Relaxed structures: amorphous SiO2/HfO2 with an oxide layer of 75% Ba and 25% Te

Each slab has the added oxide between SiO2 below and HfO2 above. Learned potentials melted, quenched and relaxed it. DFT then relaxed only its middle, for up to 12 steps.

A slab (Ba6Hf24O106Si24Te2), relaxed in r2SCAN:
162
Lattice="10.5 0 0 0 10.5 0 0 0 30" pbc="T T F"
O 8.34 2.939 5.336
O 9.342 5.638 5.575
O 2.795 9.296 5.766
O 4.373 0.968 5.924
O 0.444 3.66 5.934
O 0.24 7.899 5.899
Si 9.357 4.074 6.022
O 2.63 5.498 6.04
O 7.881 7.636 6.296
O 5.598 9.187 6.346
Si 9.432 7.019 6.443
O 2.979 3.093 6.54
O 5.832 3.13 6.464
Si 4.148 9.952 6.471
O 5.072 6.774 6.633
Si 1.552 8.604 6.638
Si 7.42 2.819 6.744
Si 1.805 4.212 6.665
Si 4.413 2.364 6.772
Si 6.339 7.835 6.91
Si 3.541 6.37 7.088
O 8.438 3.956 7.42
O 2.469 7.542 7.503
O 0.802 9.751 7.502
O 7.462 1.465 7.677
O 9.897 6.681 7.983
O 1.189 4.68 8.122
O 3.784 10.035 8.064
O 4.423 2.023 8.36
O 3.766 5.393 8.363
O 6.7 7.83 8.488
Si 0.62 0.262 8.741
O 9.77 1.144 8.728
O 1.883 1.278 8.742
Si 3.447 0.871 8.925
Si 0.252 5.694 8.983
Si 8.202 1.289 9.132
O 1.147 6.717 9.838
Si 4.288 5.514 9.896
O 7.706 0.143 10.032
O 8.057 2.741 10.025
O 5.832 5.942 10.036
Si 6.673 7.37 10.023
O 9.868 4.979 10.142
O 0.788 9.944 10.149
O 3.888 0.469 10.391
O 8.156 6.954 10.469
O 3.975 4.052 10.567
O 3.528 6.652 10.768
O 6.066 8.445 11.054
Si 1.971 6.705 11.203
Si 8.99 5.843 11.266
Si 7.533 3.151 11.479
Ba 0.259 1.994 11.651
Si 0.983 9.524 11.734
O 5.986 3.151 11.896
O 8.053 4.63 11.883
Si 3.677 0.444 11.968
Si 4.413 3.394 11.977
O 1.649 8.071 11.976
O 1.719 5.345 12.064
O 2.143 0.08 12.276
O 3.729 2.009 12.391
O 9.721 6.451 12.524
Si 6.1 9.127 12.536
O 8.248 2.211 12.638
O 10.226 9.977 12.551
O 4.696 9.969 12.695
O 7.272 10.259 12.816
O 3.893 4.399 13.177
Si 2.26 4.648 13.436
Si 7.587 1.079 13.667
O 1.437 3.299 13.705
O 6.344 8.041 13.664
Ba 9.658 4.641 14.323
Ba 9.05 8.428 14.297
O 1.952 5.692 14.635
O 6.484 1.575 14.708
Ba 5.512 5.969 14.719
O 8.849 0.872 14.761
O 7.976 6.127 15.418
O 3.68 7.487 15.864
O 7.953 3.447 15.971
Te 8 1.613 16.391
Te 2.416 6.324 16.525
Ba 1.766 2.668 16.571
O 3.474 4.752 16.65
O 9.954 8.465 16.716
O 9.813 1.651 17.121
O 10.124 5.065 17.114
Hf 7.974 5.232 17.124
O 6.018 5.745 17.473
Ba 4.893 8.61 17.881
O 6.124 0.142 18.604
O 3.382 0.195 18.613
O 3.382 6.499 18.577
Hf 9.844 8.454 18.562
O 3.392 3.12 18.747
O 5.941 3.15 18.66
O 8.482 3.733 18.711
Hf 4.7 4.82 18.728
O 8.528 6.649 18.655
O 8.697 10.221 18.799
O 0.631 3.144 18.894
O 0.706 9.941 19.124
Hf 10.093 1.255 19.186
Hf 4.86 1.535 19.226
Hf 10.144 4.997 19.15
O 0.662 6.983 19.224
O 6.281 8.413 20.113
O 6.224 5.185 20.183
Hf 7.303 10.217 20.243
Hf 7.323 3.37 20.291
Hf 2.32 6.611 20.32
Hf 2.329 10.326 20.261
Hf 2.125 3.193 20.356
Hf 7.451 6.84 20.4
O 1.067 1.435 20.612
O 1.102 4.936 20.596
O 6.262 1.551 20.699
O 8.788 1.617 20.662
O 3.613 4.958 20.692
O 3.128 8.484 20.697
O 3.573 1.503 20.845
O 8.793 5.045 20.825
O 8.797 8.454 20.764
O 2.377 3.258 22.444
O 7.629 3.257 22.434
O 2.379 6.757 22.446
O 7.63 6.757 22.434
O 2.377 10.259 22.445
O 7.628 10.258 22.435
O 4.903 3.253 22.64
O 10.156 3.254 22.635
O 4.904 6.752 22.638
O 10.157 6.755 22.633
O 4.903 10.253 22.64
O 10.155 10.253 22.636
Hf 3.79 1.504 22.932
Hf 9.042 1.504 22.92
Hf 3.79 5.003 22.931
Hf 9.042 5.004 22.919
Hf 3.792 8.503 22.93
Hf 9.043 8.503 22.919
Hf 1.125 3.253 24.027
Hf 6.379 3.252 24.021
Hf 1.125 6.753 24.027
Hf 6.379 6.752 24.021
Hf 1.125 10.252 24.027
Hf 6.379 10.252 24.022
O 2.42 1.506 24.404
O 7.672 1.506 24.392
O 10.479 1.503 24.448
O 2.42 5.003 24.403
O 7.672 5.005 24.39
O 10.478 5.004 24.449
O 2.42 8.505 24.401
O 7.671 8.505 24.389
O 10.478 8.502 24.449
O 5.233 1.502 24.453
O 5.232 5.003 24.452
O 5.232 8.502 24.452

A slab (Ba6Hf24O106Si24Te2), relaxed in r2SCAN:
162
Lattice="10.5 0 0 0 10.5 0 0 0 30" pbc="T T F"
O 6.88 1.986 5.466
O 9.453 3.037 5.455
O 0.9 5.006 5.559
O 8.8 5.603 5.68
O 7.811 8.13 5.701
O 8.746 0.333 5.839
O 3.539 5.602 5.857
Si 8.409 1.913 6.042
O 6.226 5.941 5.959
O 4.389 0.881 6.118
Si 9.922 4.499 6.075
O 1.839 7.519 6.07
O 4.967 3.49 6.164
Si 2.026 5.938 6.323
Si 7.684 6.596 6.302
Si 5.539 1.998 6.388
O 10.185 8.838 6.388
Si 8.664 9.329 6.449
O 2.057 10.131 6.37
Si 4.941 5.082 6.475
Si 1.22 8.806 6.812
Si 3.386 0.126 7.159
O 8.416 2.32 7.613
O 10.035 4.465 7.704
O 3.985 9.291 7.845
O 5.978 1.661 7.934
O 1.813 5.718 7.924
O 7.998 6.759 7.917
O 8.048 9.364 7.969
O 4.933 5.23 8.079
O 3.024 1.074 8.403
O 1.264 8.725 8.434
O 1.68 3.224 8.501
Si 0.859 4.606 8.618
O 5.887 7.891 8.628
Si 7.259 2.281 8.728
Si 7.469 8.053 8.769
Si 4.512 8.521 9.146
Si 2.808 2.382 9.295
O 6.79 3.737 9.281
Si 5.286 4.367 9.368
O 4.165 3.22 9.573
O 3.239 7.632 9.612
Si 1.814 8.382 9.905
O 7.735 1.381 9.96
O 0.487 4.951 10.139
O 7.894 8.016 10.313
O 4.813 9.362 10.513
O 10.29 1.125 10.569
O 5.337 5.44 10.55
O 2.269 1.923 10.749
O 1.737 9.775 10.74
O 1.093 7.335 10.929
Si 8.776 1.07 11.168
Si 1.228 0.754 11.256
O 2.807 5.255 11.446
Si 1.238 5.761 11.362
Si 4.351 5.705 11.814
O 8.551 10.105 11.769
Si 7.931 8.609 11.884
Si 4.825 8.838 12.096
O 4.361 7.247 12.161
O 8.535 2.2 12.317
Ba 8.39 5.181 12.258
O 6.415 8.755 12.459
O 0.52 5.353 12.706
O 8.794 7.606 12.743
O 1.182 0.851 12.836
O 4.997 4.766 12.928
O 3.85 9.501 13.134
Ba 2.069 3.257 13.478
Ba 1.289 8.939 13.724
O 6.231 1.096 13.757
O 7.244 3.696 14.148
Te 7.903 1.947 14.269
Hf 5.267 4.494 14.899
O 9.345 10.219 14.926
O 4.387 2.653 15
Si 5.294 1.278 15.144
O 3.699 5.574 15.141
O 4.369 0.156 15.719
O 0.656 3.326 15.666
Ba 4.713 8.123 15.745
O 6.441 5.599 16.041
O 6.589 1.687 16.098
O 2.031 8.575 16.283
O 7.191 8.814 16.391
Te 9.06 9.108 16.35
Si 10.021 3.466 16.803
O 9.176 4.851 16.803
Ba 2.369 1.309 16.856
O 8.967 2.263 16.94
Ba 1.904 5.598 16.854
Hf 7.46 5.503 17.737
O 8.572 10.241 17.931
Hf 7.362 1.66 18.069
O 3.432 3.517 18.119
O 0.608 10.384 18.148
O 0.434 3.478 18.244
O 6.609 3.587 18.244
O 8.433 7.261 18.162
O 5.952 7.003 18.317
O 0.509 7.133 18.305
Hf 1.83 8.698 18.254
O 6.059 0.08 18.388
O 3.256 7.288 18.59
Hf 7.057 8.742 18.658
O 3.275 10.074 18.738
O 8.735 1.761 19.631
O 8.704 5.207 19.611
Hf 2.176 3.494 19.709
Hf 5.057 3.558 19.691
Hf 9.959 10.496 19.727
Hf 9.758 7.072 19.755
Hf 4.658 0.258 19.878
Hf 9.678 3.535 19.948
Hf 4.634 6.768 19.857
O 3.561 2.023 20.118
O 3.523 4.987 20.142
O 8.599 8.871 20.054
O 6.09 1.841 20.228
O 5.643 8.758 20.249
O 0.764 1.944 20.33
O 0.761 4.981 20.335
O 6.027 5.258 20.306
O 0.715 8.81 20.285
O 4.801 0.019 21.948
O 10.05 0.017 21.945
O 4.799 3.517 21.949
O 10.049 3.512 21.941
O 4.799 7.017 21.948
O 10.047 7.016 21.941
O 2.08 0.016 22.139
O 7.33 0.021 22.143
O 2.079 3.518 22.136
O 7.328 3.519 22.142
O 2.079 7.017 22.14
O 7.329 7.02 22.148
Hf 0.965 1.766 22.422
Hf 6.214 1.77 22.432
Hf 0.966 5.265 22.423
Hf 6.217 5.269 22.433
Hf 0.967 8.767 22.424
Hf 6.217 8.771 22.431
Hf 3.552 0.017 23.531
Hf 8.804 0.019 23.531
Hf 3.55 3.517 23.531
Hf 8.804 3.517 23.529
Hf 3.553 7.016 23.532
Hf 8.806 7.017 23.532
O 2.407 1.769 23.948
O 4.85 1.767 23.908
O 10.102 1.768 23.901
O 4.851 5.268 23.907
O 10.102 5.265 23.898
O 4.851 8.766 23.904
O 10.102 8.762 23.9
O 7.659 1.77 23.956
O 2.408 5.266 23.953
O 7.661 5.268 23.959
O 2.408 8.768 23.954
O 7.66 8.773 23.958

A slab (Ba6Hf24O106Si24Te2), relaxed in r2SCAN:
162
Lattice="10.5 0 0 0 10.5 0 0 0 30" pbc="T T F"
O 8.882 0.385 5.136
O 0.942 1.291 5.23
O 6.196 0.616 5.449
O 3.593 0.827 5.363
O 0.524 9.231 5.359
O 0.556 6.672 5.591
Si 10.387 0.167 5.716
O 7.774 2.646 5.929
O 2.601 3.229 5.872
Si 7.65 1.052 5.982
Si 2.325 1.642 5.973
O 9.667 4.363 6.088
O 2.803 8.039 6.095
Si 1.197 8.036 6.212
Si 4.857 0.524 6.347
O 5.389 7.23 6.278
O 7.023 5.058 6.352
Si 8.195 3.984 6.708
O 4.294 5.002 6.683
Si 0.125 5.529 6.657
Si 5.708 5.776 6.94
Si 4.173 8.086 6.956
O 4.696 9.592 7.048
Si 2.924 4.26 7.087
O 10.269 0.291 7.327
O 1.544 5.079 7.317
O 7.701 0.554 7.534
O 2.305 1.253 7.576
O 4.858 1.587 7.605
O 9.619 6.216 7.751
O 0.794 8.129 7.809
O 8.791 8.791 8.231
Si 8.999 10.402 8.237
O 8.339 3.732 8.305
O 3.883 7.493 8.45
Si 3.509 1.893 8.482
O 3.242 3.494 8.492
O 5.988 5.991 8.528
Si 9.894 7.629 8.487
O 9.229 0.335 9.776
Si 7.924 3.49 9.849
O 3.387 1.395 9.999
Si 3.787 7.596 10.034
Si 6.106 5.892 10.12
O 10.19 7.462 10.075
O 7.315 2.028 10.167
O 6.67 4.39 10.384
O 4.437 8.998 10.467
O 4.586 6.277 10.632
O 2.276 7.459 10.553
O 6.939 9.943 10.665
Si 7.981 0.685 10.817
O 9.239 3.747 10.755
O 0.95 5.195 10.796
O 1.141 2.548 10.892
O 7.104 6.87 10.942
Si 0.856 6.8 11.028
Si 0.265 3.816 11.314
Si 2.659 1.956 11.409
Si 5.547 9.643 11.485
O 3.502 3.158 12.031
Ba 0.223 9.889 12.148
O 5.133 0.422 12.296
O 8.583 0.943 12.256
O 2.253 0.733 12.378
O 0.679 7.223 12.539
Si 6.742 7.085 12.565
O 5.735 8.403 12.565
Ba 5.967 2.798 12.813
O 0.202 3.994 12.963
O 5.985 5.8 13.123
Ba 3.324 5.551 13.166
O 7.998 7.538 13.49
Te 7.749 9.513 14.357
Ba 3.789 10.203 14.394
Te 9.849 3.08 14.463
O 4.575 4.009 14.705
O 9.626 9.222 14.668
O 8.698 4.429 14.869
Ba 0.065 6.815 14.995
O 2.83 7.518 15.116
O 5.423 1.546 15.206
O 0.783 3.691 15.606
O 2.946 2.126 15.749
Si 4.492 2.753 15.714
O 6.676 8.7 15.702
O 8.112 0.261 15.844
Ba 6.275 5.719 15.82
O 0.499 1.22 16.174
Si 1.528 2.426 16.474
O 0.844 8.74 16.568
Hf 9.959 10.075 16.797
Hf 2.843 8.038 16.989
O 4.337 9.624 17.041
O 4.867 3.392 17.148
O 4.547 6.816 17.447
Hf 6.761 10.147 17.409
O 8.489 8.851 17.855
O 1.742 2.794 18.008
O 7.968 1.098 18.128
O 1.847 6.674 18.115
O 7.136 4.554 18.231
O 2.298 9.649 18.545
O 5.451 1.115 18.616
O 10.277 0.1 18.778
Hf 5.684 3.225 18.906
O 5.978 8.826 18.883
Hf 4.221 10.09 19.012
Hf 5.21 6.894 19.241
O 9.925 3.288 19.502
O 9.828 6.243 19.466
Hf 8.515 4.717 19.658
O 4.699 4.851 19.669
Hf 8.918 1.337 19.821
Hf 8.757 8.189 19.76
Hf 1.317 6.605 19.918
O 3.643 8.034 19.921
Hf 1.439 2.847 19.959
O 2.97 1.156 20.055
O 7.247 6.638 20.059
Hf 1.256 10.149 20.122
O 7.366 2.932 20.19
O 1.998 4.737 20.354
O 0.269 8.395 20.354
O 7.939 10 20.404
O 0.389 1.332 20.813
O 4.959 2.92 21.204
O 4.962 10.034 21.232
O 4.951 6.526 21.46
Hf 3.866 4.722 21.677
O 8.386 4.796 21.746
Hf 3.963 1.267 21.935
O 8.368 1.378 21.885
O 2.551 2.923 21.93
O 2.466 6.674 21.879
O 8.389 8.085 21.857
O 2.489 9.899 21.915
Hf 4 8.261 22
Hf 6.896 3.001 22.201
Hf 6.895 6.505 22.2
Hf 6.896 10.002 22.204
O 6.005 1.252 22.826
O 6.007 4.753 22.819
O 6.005 8.252 22.827
O 10.481 2.992 22.857
O 10.48 6.498 22.86
O 10.479 9.996 22.868
Hf 9.417 1.25 23.573
Hf 9.419 4.751 23.56
Hf 9.418 8.251 23.569
O 3.058 1.248 23.746
O 3.06 4.752 23.745
Hf 1.731 2.997 23.793
Hf 1.732 6.499 23.795
O 3.062 8.251 23.757
Hf 1.732 9.996 23.799
O 8.203 3 23.92
O 8.201 6.494 23.916
O 8.201 9.996 23.926
O 0.692 1.251 24.642
O 0.692 4.745 24.633
O 0.691 8.245 24.64

A slab (Ba6Hf24O106Si24Te2), relaxed in r2SCAN:
162
Lattice="10.5 0 0 0 10.5 0 0 0 30" pbc="T T F"
O 8.595 2.858 5.318
O 0.786 3.398 5.494
O 10.207 0.818 5.583
O 5.875 2.416 5.64
O 2.65 5.409 5.657
O 3.262 2.797 5.793
Si 10.053 2.413 5.92
O 3.583 8.041 5.866
O 1.741 9.798 5.859
O 4.184 0.282 6.079
Si 7.246 3.088 6.22
Si 2.167 3.931 6.198
Si 4.482 1.883 6.324
O 9.866 8.601 6.277
O 5.073 6.066 6.431
Si 0.245 10.005 6.393
O 7.181 4.684 6.502
Si 3.532 6.531 6.471
O 7.477 7.368 6.468
Si 3.209 9.513 6.454
Si 6.567 6.095 7.005
Si 8.673 8.107 7.301
O 10.048 2.59 7.531
O 7.49 2.323 7.629
O 2.063 4.099 7.832
O 4.572 2.184 7.913
O 2.935 6.519 7.991
O 0.291 10.341 7.983
O 3.147 9.309 8.056
O 8.343 9.506 8.095
Si 8.811 2.454 8.551
O 6.499 6.269 8.626
O 8.938 7.068 8.57
Si 2.335 5.307 8.903
Si 9.527 10.202 8.993
O 5.189 0.096 9.321
Si 4.75 1.673 9.445
Si 4.105 9.342 9.364
O 9.014 1.119 9.453
O 5.027 8.078 9.489
O 8.839 3.597 9.679
O 1.055 5.684 9.801
O 3.514 4.817 9.871
Si 6.045 6.94 10.002
Si 8.967 7.596 10.135
O 9.598 9.177 10.241
O 5.838 2.501 10.314
O 3.404 1.536 10.37
O 7.392 7.715 10.585
O 3.14 9.472 10.643
Ba 1.082 2.607 10.728
O 5.36 5.955 11.001
O 9.828 6.778 11.134
Si 8.764 3.575 11.382
Ba 7.262 0.094 11.541
Si 3.808 5.284 11.477
Si 0.637 5.721 11.499
Si 3.108 0.317 11.569
Si 5.914 3.271 11.817
O 7.291 4.136 11.774
O 10.075 4.457 11.796
O 9.032 2.095 11.879
O 2.105 4.784 11.876
O 1.696 0.62 12.184
O 4.529 3.979 12.186
O 3.621 6.668 12.427
O 4.403 0.258 12.529
O 1.018 6.736 12.79
O 6.114 2.082 12.897
Si 2.472 6.758 13.54
O 7.998 9.481 13.541
Si 5.031 1.151 13.81
Ba 0.041 9.338 13.843
O 2.244 8.121 14.494
O 4.03 2.04 14.615
O 5.915 0.197 14.723
O 2.842 5.908 14.92
Te 8.791 2.388 15.032
O 9.955 3.764 14.99
Te 7.055 8.807 15.032
Ba 1.939 3.25 15.245
O 10.113 0.987 15.262
O 8.53 7.594 15.285
Si 2.096 7.156 15.879
O 0.725 6.349 16.151
O 7.62 9.8 16.528
O 10.374 9.004 16.696
O 8.374 2.052 16.843
Hf 9.504 7.033 16.986
Ba 5.517 1.728 17.14
Hf 9.436 0.159 17.215
O 8.291 5.445 17.183
O 2.669 7.849 17.177
O 2.779 2.426 17.447
Ba 2.136 5.281 18.621
O 0.472 0.277 18.688
O 6.025 3.922 18.713
O 8.43 7.479 18.744
Hf 7.258 5.525 18.834
O 0.396 7.186 18.75
O 0.607 3.311 18.939
Hf 1.76 8.795 18.947
O 5.746 10.39 18.923
O 8.464 10.389 18.919
O 5.938 7.137 18.966
Hf 1.962 1.756 19.097
Hf 7.127 8.933 19.441
O 2.948 10.383 19.448
O 3.064 7.695 19.86
O 3.711 2.208 20.063
O 8.794 5.218 20.096
O 3.784 5.128 20.383
Hf 9.744 0.224 20.547
Hf 4.687 0.321 20.505
Hf 5.127 3.628 20.506
Hf 9.998 3.582 20.548
Hf 9.843 7.109 20.494
O 8.848 1.977 20.573
Hf 4.705 6.903 20.575
O 0.688 8.862 20.775
O 8.567 8.852 20.905
O 0.878 1.746 21.005
O 5.991 1.809 21.041
O 0.646 5.438 21.004
O 6.227 5.392 21.002
O 5.738 8.879 20.996
O 4.857 0.105 22.646
O 10.107 0.111 22.64
O 4.853 3.609 22.644
O 10.102 3.611 22.641
O 4.856 7.109 22.647
O 10.105 7.102 22.644
O 2.133 0.104 22.842
O 7.385 0.105 22.833
O 2.131 3.605 22.847
O 7.38 3.605 22.834
O 2.133 7.099 22.845
O 7.382 7.106 22.835
Hf 1.018 1.855 23.128
Hf 6.267 1.855 23.125
Hf 1.016 5.352 23.134
Hf 6.266 5.355 23.124
Hf 1.02 8.852 23.127
Hf 6.266 8.856 23.128
Hf 3.604 0.103 24.232
Hf 8.854 0.105 24.224
Hf 3.605 3.603 24.233
Hf 8.851 3.604 24.225
Hf 3.604 7.101 24.234
Hf 8.851 7.104 24.226
O 4.897 1.854 24.598
O 10.145 1.857 24.596
O 4.9 5.355 24.6
O 7.704 5.355 24.649
O 10.146 5.354 24.605
O 4.897 8.857 24.604
O 10.146 8.858 24.594
O 2.455 1.853 24.658
O 7.704 1.855 24.651
O 2.457 5.352 24.665
O 2.455 8.851 24.657
O 7.705 8.855 24.652

A slab (Ba6Hf24O106Si24Te2), relaxed in r2SCAN:
162
Lattice="10.5 0 0 0 10.5 0 0 0 30" pbc="T T F"
O 2.804 2.815 5.39
O 8.186 3.61 5.371
O 5.684 2.677 5.537
O 4.209 0.537 5.601
O 9.304 6.249 5.628
O 0.268 4.088 5.711
O 7.726 0.898 5.755
O 0.856 7.983 5.812
Si 4.201 2.12 5.963
Si 7.235 2.443 6.045
Si 9.264 4.665 6.044
O 6.186 9.282 6.033
O 3.549 8.567 6.12
O 8.827 8.846 6.054
Si 1.425 3.113 6.281
Si 9.853 7.605 6.364
Si 4.667 9.713 6.421
Si 7.643 9.903 6.447
O 0.707 1.694 6.675
Si 2.077 8.446 6.796
O 1.689 9.894 7.401
O 4.124 2.274 7.569
O 8.797 4.752 7.599
O 7.365 2.613 7.668
O 1.978 3.761 7.667
Si 0.971 0.713 7.958
O 2.145 7.383 8.029
O 10.065 7.369 7.99
O 4.688 10.034 8.01
O 7.71 10.076 8.057
Si 2.926 2.761 8.536
Si 7.881 3.848 8.585
O 10.11 0.345 8.721
Si 6.226 10.05 8.927
O 1.993 1.491 8.965
Si 0.854 7.152 8.993
O 8.838 2.81 9.468
O 6.857 4.679 9.479
O 0.945 5.763 9.809
O 6.147 8.588 9.764
O 6.089 0.758 9.903
O 3.582 3.337 9.864
Si 9.4 1.349 9.967
O 0.778 8.382 10.029
O 8.642 0.133 10.709
Ba 3.913 0.367 11.007
Si 6.66 4.841 11.087
O 10.072 2.096 11.343
Si 6.334 8.064 11.289
Si 1.266 5.55 11.401
O 6.464 6.424 11.412
Si 3.724 3.714 11.458
O 5.314 4.14 11.649
Si 1.011 8.528 11.629
O 2.758 5.003 11.652
O 7.998 4.18 11.782
O 0.12 4.582 11.988
O 7.713 8.545 11.958
O 2.087 9.585 12.013
Si 9.471 3.45 12.116
O 1.222 6.981 12.139
Si 8.752 9.764 12.061
O 5.164 8.674 12.248
O 10.147 9.027 12.338
O 3.324 2.498 12.384
O 8.576 0.201 13.348
O 9.352 3.058 13.669
Ba 1.538 0.971 13.934
Si 5.015 9.053 13.903
O 3.738 9.974 14.199
O 6.309 9.999 14.289
Si 7.729 0.076 14.744
Ba 6.71 5.798 14.662
O 5.093 7.713 14.759
O 7.533 1.675 15.163
Te 4.53 2.389 15.225
Si 8.944 2.582 15.182
Te 0.814 7.201 15.153
O 9.8 6.189 15.515
O 10.055 1.526 15.656
O 2.769 2.862 15.741
O 5.47 3.876 15.778
O 8.496 9.795 15.909
O 2.154 6.206 16.026
O 8.592 3.849 16.092
O 0.636 8.616 16.36
Ba 3.566 8.876 16.734
O 1.678 0.477 16.76
O 4.571 1.4 16.861
O 7.429 6.474 16.964
Hf 10.226 10.485 17.125
Hf 9.143 5.462 17.396
Hf 2.655 1.853 17.761
O 5.929 9.53 17.812
Ba 6.948 2.267 17.902
O 1.134 3.397 17.874
Hf 2.36 5.167 17.852
Hf 7.463 8.196 18.048
O 0.506 6.036 18.131
O 3.716 6.647 18.334
O 9.513 1.471 18.391
O 3.733 3.618 18.422
O 8.97 9.403 18.375
O 8.734 4.024 18.778
O 3.533 0.009 18.965
O 8.853 6.809 19
O 0.692 10.257 19.272
Hf 10.363 2.993 19.468
Hf 5.565 9.925 19.727
O 6.597 8.13 19.819
O 7.229 0.467 19.912
O 1.973 2.088 19.884
O 2.142 5.292 19.969
Hf 0.13 6.796 20.052
O 1.867 8.022 20.203
Hf 9.17 10.392 20.179
Hf 3.531 6.796 20.292
Hf 3.517 3.308 20.427
Hf 2.265 10.043 20.39
Ba 7.319 5.483 20.6
O 4.654 1.741 20.785
O 10.062 5.052 20.839
O 4.26 8.723 20.84
O 9.904 1.646 20.907
O 4.641 5.101 20.852
O 9.815 8.562 20.897
O 3.249 3.35 22.497
O 8.5 3.358 22.5
O 3.254 6.856 22.496
O 8.502 6.855 22.502
O 3.253 10.362 22.501
O 8.504 10.355 22.501
O 0.528 3.356 22.697
O 5.778 3.353 22.694
O 0.53 6.854 22.691
O 5.78 6.856 22.698
O 0.53 10.355 22.699
O 5.782 10.356 22.692
Hf 4.663 1.604 22.985
Hf 9.916 1.605 22.985
Hf 4.667 5.104 22.98
Hf 9.914 5.105 22.985
Hf 4.668 8.607 22.982
Hf 9.916 8.604 22.985
Hf 2.001 3.354 24.084
Hf 7.249 3.354 24.085
Hf 2.002 6.853 24.08
Hf 7.253 6.854 24.088
Hf 2.002 10.355 24.086
Hf 7.251 10.355 24.084
O 0.853 1.605 24.512
O 3.295 1.606 24.46
O 6.102 1.604 24.511
O 8.543 1.607 24.456
O 0.855 5.107 24.51
O 3.296 5.104 24.45
O 6.104 5.105 24.509
O 8.545 5.106 24.46
O 0.855 8.602 24.511
O 3.296 8.607 24.452
O 6.105 8.608 24.512
O 8.546 8.605 24.458

A slab (Ba6Hf24O106Si24Te2), relaxed in r2SCAN:
162
Lattice="10.5 0 0 0 10.5 0 0 0 30" pbc="T T F"
O 7.322 1.73 5.377
O 6.641 9.567 5.457
O 9.236 10.458 5.486
O 7.495 7.1 5.643
O 0.609 8.67 5.602
O 7.77 4.581 5.695
O 1.306 0.767 5.845
Si 7.697 0.242 5.929
O 10.034 6.24 5.908
O 4.83 7.526 6.044
O 2.22 6.694 6.102
Si 0.179 10.134 6.14
Si 6.352 8.117 6.189
O 3.028 2.708 6.316
Si 7.357 3.101 6.283
Si 8.454 5.959 6.285
O 4.219 4.967 6.405
Si 0.727 7.261 6.402
Si 3.73 6.478 6.669
O 5.844 3.1 6.901
Si 1.938 1.7 7.017
Si 4.263 3.494 7.072
O 8.655 2.882 7.212
O 7.672 0.173 7.563
O 0.671 2.4 7.818
O 6.643 8.289 7.771
O 0.143 10.117 7.77
O 8.443 6.073 7.918
O 0.541 7.594 8.003
O 2.887 0.908 8.104
O 3.634 6.554 8.267
Si 9.725 2.888 8.399
Si 7.491 9.409 8.572
O 3.903 3.24 8.664
Si 0.024 8.908 8.851
O 10.012 4.357 9.034
O 8.895 8.827 9.133
Si 3.393 1.822 9.348
Si 9.267 5.756 9.323
O 9.207 1.977 9.624
Si 3.347 6.207 9.855
O 6.589 9.708 9.875
O 4.432 0.881 10.139
O 2.422 4.891 10.054
O 10.296 6.73 10.204
O 0.743 9.152 10.236
O 2.15 2.263 10.31
O 8.024 5.603 10.343
O 2.463 7.351 10.584
Si 5.835 0.374 10.742
O 6.829 1.61 10.702
O 4.688 6.066 10.768
Si 8.402 1.866 11.049
Si 0.942 7.678 11.016
Si 2.268 3.696 11.132
O 8.245 3.335 11.735
Si 8.022 4.918 11.815
O 9.069 0.743 11.95
O 3.619 3.413 11.957
O 0.927 3.869 12.023
Ba 8.517 8.669 12.107
O 5.681 10.176 12.188
Si 5.157 6.094 12.343
O 6.655 5.481 12.448
O 0.564 7.972 12.506
O 9.312 5.423 12.641
O 5.268 7.668 12.782
Ba 1.171 0.936 12.875
Si 0.049 4.545 13.287
Si 4.901 9.198 13.257
O 4.234 5.331 13.426
O 3.412 9.614 13.532
Si 4.053 3.644 13.566
O 5.378 2.887 14.019
O 9.971 3.195 14.08
O 0.881 5.437 14.269
O 2.806 3.066 14.4
O 8.226 7.987 14.453
O 5.791 9.373 14.68
Te 8.084 2.886 14.835
Ba 1.692 7.71 15.052
O 1.146 0.421 15.19
O 7.887 4.645 15.267
Te 6.729 7.817 15.454
Ba 4.178 1.076 15.586
Ba 1.188 3.858 16.313
O 8.596 2.214 16.5
Hf 1.124 0.059 17.045
O 2.611 5.895 16.987
O 10.243 9.111 16.971
O 2.788 9.385 16.963
O 7.377 8.419 17.086
O 2.348 1.806 17.348
Ba 8.116 5.527 17.717
O 6.804 3.471 18.369
Hf 8.861 9.241 18.407
O 10.053 0.646 18.507
O 9.747 3.669 18.538
O 7.479 0.326 18.571
O 4.672 0.395 18.648
O 4.718 7.367 18.588
Hf 8.289 2.169 18.73
O 4.037 3.84 18.819
Hf 3.225 5.836 18.788
O 9.52 7.346 18.779
Hf 3.521 9.072 18.811
Hf 3.259 1.939 19.131
O 2.179 7.699 19.442
O 2.126 10.494 19.37
O 1.453 5.322 19.615
O 6.857 5.602 19.995
O 7.11 8.863 20.048
Hf 5.763 3.834 20.103
Hf 6.081 0.24 20.162
O 1.628 2.372 20.205
Hf 0.222 3.894 20.243
Hf 0.348 7.18 20.178
Hf 0.47 0.575 20.308
Hf 5.878 7.282 20.302
O 6.993 2.08 20.394
O 10.052 9.199 20.505
O 4.51 2.054 20.737
O 9.597 2.094 20.691
O 4.402 5.66 20.709
O 4.551 9.136 20.679
O 9.714 5.582 20.802
O 0.403 0.356 22.368
O 5.652 0.357 22.358
O 0.402 3.854 22.365
O 5.65 3.859 22.358
O 0.404 7.36 22.364
O 5.652 7.356 22.356
O 3.121 3.857 22.55
O 3.125 0.36 22.55
O 8.378 0.357 22.558
O 8.376 3.859 22.558
O 3.126 7.358 22.558
O 8.374 7.36 22.552
Hf 4.241 2.109 22.837
Hf 9.493 2.108 22.849
Hf 4.239 5.607 22.839
Hf 9.489 5.611 22.843
Hf 4.241 9.109 22.837
Hf 9.493 9.108 22.848
Hf 1.659 0.357 23.949
Hf 6.905 0.356 23.944
Hf 1.655 3.856 23.947
Hf 6.902 3.857 23.944
Hf 1.655 7.357 23.948
Hf 6.902 7.357 23.943
O 0.36 2.109 24.325
O 5.609 2.11 24.311
O 0.357 5.612 24.316
O 5.605 5.608 24.315
O 0.363 9.107 24.323
O 5.609 9.109 24.312
O 2.804 2.108 24.366
O 8.05 2.107 24.37
O 2.799 5.604 24.368
O 8.047 5.61 24.367
O 2.805 9.111 24.367
O 8.051 9.105 24.371
